Relaxed structures: Y4CuSn8

In Y4CuSn8, one Y atom in 8 (site 3 of 4) was replaced by Sc, Sm or Hf. All runs used one cell of 26 atoms, in which the atoms and the lattice relaxed.

Sc substituting for Y (site 3 of 4) in Y4CuSn8 (Pmm2), 1 in 8, relaxed in r2SCAN:
26
Lattice="-4.3151 4.3754 0 -4.3151 -4.3754 0 4.3151 0 17.2066" pbc="T T T"
Y -4.312 0 0.049
Y -0.003 0 0.049
Sn -2.158 -2.207 0.858
Sn -2.158 2.207 0.858
Sn -4.315 -2.188 2.849
Sn -4.315 2.188 2.849
Sc -6.473 0 3.418
Y -2.158 0 3.415
Sn -2.158 -2.224 5.791
Sn -2.158 2.224 5.791
Sn -4.331 0 5.862
Sn 0.016 0 5.862
Y -4.315 -2.188 8.321
Y -4.315 2.188 8.321
Sn -2.158 0 8.864
Sn 2.158 0 8.946
Sn -4.29 0 10.82
Sn -0.025 0 10.82
Y -2.158 -2.199 12.018
Y -2.158 2.199 12.018
Cu -4.316 0 13.291
Cu 0.001 0 13.291
Sn 0 -2.188 14.767
Sn -2.158 0 14.787
Sn 2.158 0 14.789
Sn 0 2.188 14.767

Sc substituting for Y (site 3 of 4) in Y4CuSn8 (Pmm2), 1 in 8, relaxed in PBEsol:
26
Lattice="-4.2873 4.3455 0 -4.2873 -4.3455 0 4.2873 0 16.8245" pbc="T T T"
Y -4.284 0 0.085
Y -0.004 0 0.085
Sn -2.144 -2.191 0.791
Sn -2.144 2.191 0.791
Sn -4.287 -2.173 2.809
Sn -4.287 2.173 2.809
Sc -6.431 0 3.312
Y -2.144 0 3.311
Sn -2.144 -2.202 5.67
Sn -4.302 0 5.709
Sn 0.014 0 5.709
Sn -2.144 2.202 5.67
Y -4.287 -2.173 8.15
Y -4.287 2.173 8.15
Sn -2.144 0 8.596
Sn 2.144 0 8.671
Sn -4.262 0 10.566
Sn -0.025 0 10.566
Y -2.144 -2.184 11.75
Y -2.144 2.184 11.75
Cu -4.289 0 13.02
Cu 0.002 0 13.02
Sn 0 -2.173 14.473
Sn -2.144 0 14.507
Sn 2.144 0 14.509
Sn 0 2.173 14.473

Sc substituting for Y (site 3 of 4) in Y4CuSn8 (Pmm2), 1 in 8, relaxed in HSE06:
26
Lattice="-4.3054 4.3807 0 -4.3054 -4.3807 0 4.3054 0 17.1204" pbc="T T T"
Y -4.302 0 0.076
Y -0.004 0 0.076
Sn -2.153 -2.209 0.847
Sn -2.153 2.209 0.847
Sn -4.305 -2.19 2.849
Sn -4.305 2.19 2.849
Sc -6.458 0 3.39
Y -2.153 0 3.391
Sn -2.153 -2.228 5.761
Sn -4.318 0 5.828
Sn 0.013 0 5.828
Sn -2.153 2.228 5.761
Y -4.305 -2.19 8.278
Y -4.305 2.19 8.278
Sn -2.153 0 8.782
Sn 2.153 0 8.861
Sn -4.281 0 10.74
Sn -0.025 0 10.74
Y -2.153 -2.201 11.953
Y -2.153 2.201 11.953
Cu -4.305 0 13.217
Cu 0 0 13.217
Sn 0 -2.19 14.718
Sn -2.153 0 14.746
Sn 2.153 0 14.745
Sn 0 2.19 14.718

Hf substituting for Y (site 3 of 4) in Y4CuSn8 (Pmm2), 1 in 8, relaxed in r2SCAN:
26
Lattice="-4.308 4.3468 0 -4.308 -4.3468 0 4.308 0 17.2429" pbc="T T T"
Y -8.596 0 0.049
Y -4.328 0 0.049
Sn -2.154 -2.184 0.868
Sn -2.154 2.184 0.868
Sn -4.308 -2.173 2.881
Sn -4.308 2.173 2.881
Y -2.154 0 3.416
Hf -6.462 0 3.471
Sn -2.154 -2.208 5.779
Sn -4.337 0 5.849
Sn 0.029 0 5.849
Sn -2.154 2.208 5.779
Y -4.308 -2.173 8.305
Y -4.308 2.173 8.305
Sn -2.154 0 8.918
Sn 2.154 0 8.958
Sn -4.297 0 10.841
Sn -0.011 0 10.841
Y -2.154 -2.179 12.057
Y -2.154 2.179 12.057
Cu -4.312 0 13.311
Cu 0.004 0 13.311
Sn 0 -2.173 14.797
Sn -2.154 0 14.821
Sn 2.154 0 14.839
Sn 0 2.173 14.797

Hf substituting for Y (site 3 of 4) in Y4CuSn8 (Pmm2), 1 in 8, relaxed in PBEsol:
26
Lattice="-4.2861 4.3148 0 -4.2861 -4.3148 0 4.2861 0 16.8487" pbc="T T T"
Y -4.302 0 0.088
Y 0.016 0 0.088
Sn -2.143 -2.166 0.793
Sn -2.143 2.166 0.793
Sn -4.286 -2.157 2.83
Sn -4.286 2.157 2.83
Y -2.143 0 3.315
Hf -6.429 0 3.358
Sn -2.143 -2.189 5.66
Sn -4.307 0 5.699
Sn 0.021 0 5.699
Sn -2.143 2.189 5.66
Y -4.286 -2.157 8.134
Y -4.286 2.157 8.134
Sn -2.143 0 8.646
Sn 2.143 0 8.672
Sn -4.278 0 10.579
Sn -0.008 0 10.579
Y -2.143 -2.162 11.775
Y -2.143 2.162 11.775
Cu -4.29 0 13.032
Cu 0.003 0 13.032
Sn 0 -2.157 14.493
Sn -2.143 0 14.531
Sn 2.143 0 14.547
Sn 0 2.157 14.493

Hf substituting for Y (site 3 of 4) in Y4CuSn8 (Pmm2), 1 in 8, relaxed in HSE06:
26
Lattice="-4.3004 4.3508 0 -4.3004 -4.3508 0 4.3004 0 17.157" pbc="T T T"
Y -8.581 0 0.072
Y -4.321 0 0.072
Sn -2.15 -2.183 0.856
Sn -2.15 2.183 0.856
Sn -4.3 -2.175 2.878
Sn -4.3 2.175 2.878
Hf -6.451 0 3.447
Y -2.15 0 3.394
Sn -2.15 -2.207 5.751
Sn -4.328 0 5.82
Sn 0.028 0 5.82
Sn -2.15 2.207 5.751
Y -4.3 -2.175 8.266
Y -4.3 2.175 8.266
Sn -2.15 0 8.837
Sn 2.15 0 8.873
Sn -4.289 0 10.761
Sn -0.011 0 10.761
Y -2.15 -2.18 11.99
Y -2.15 2.18 11.99
Cu -4.304 0 13.238
Cu 0.003 0 13.238
Sn 0 -2.175 14.746
Sn 0 2.175 14.746
Sn -2.15 0 14.777
Sn 2.15 0 14.796
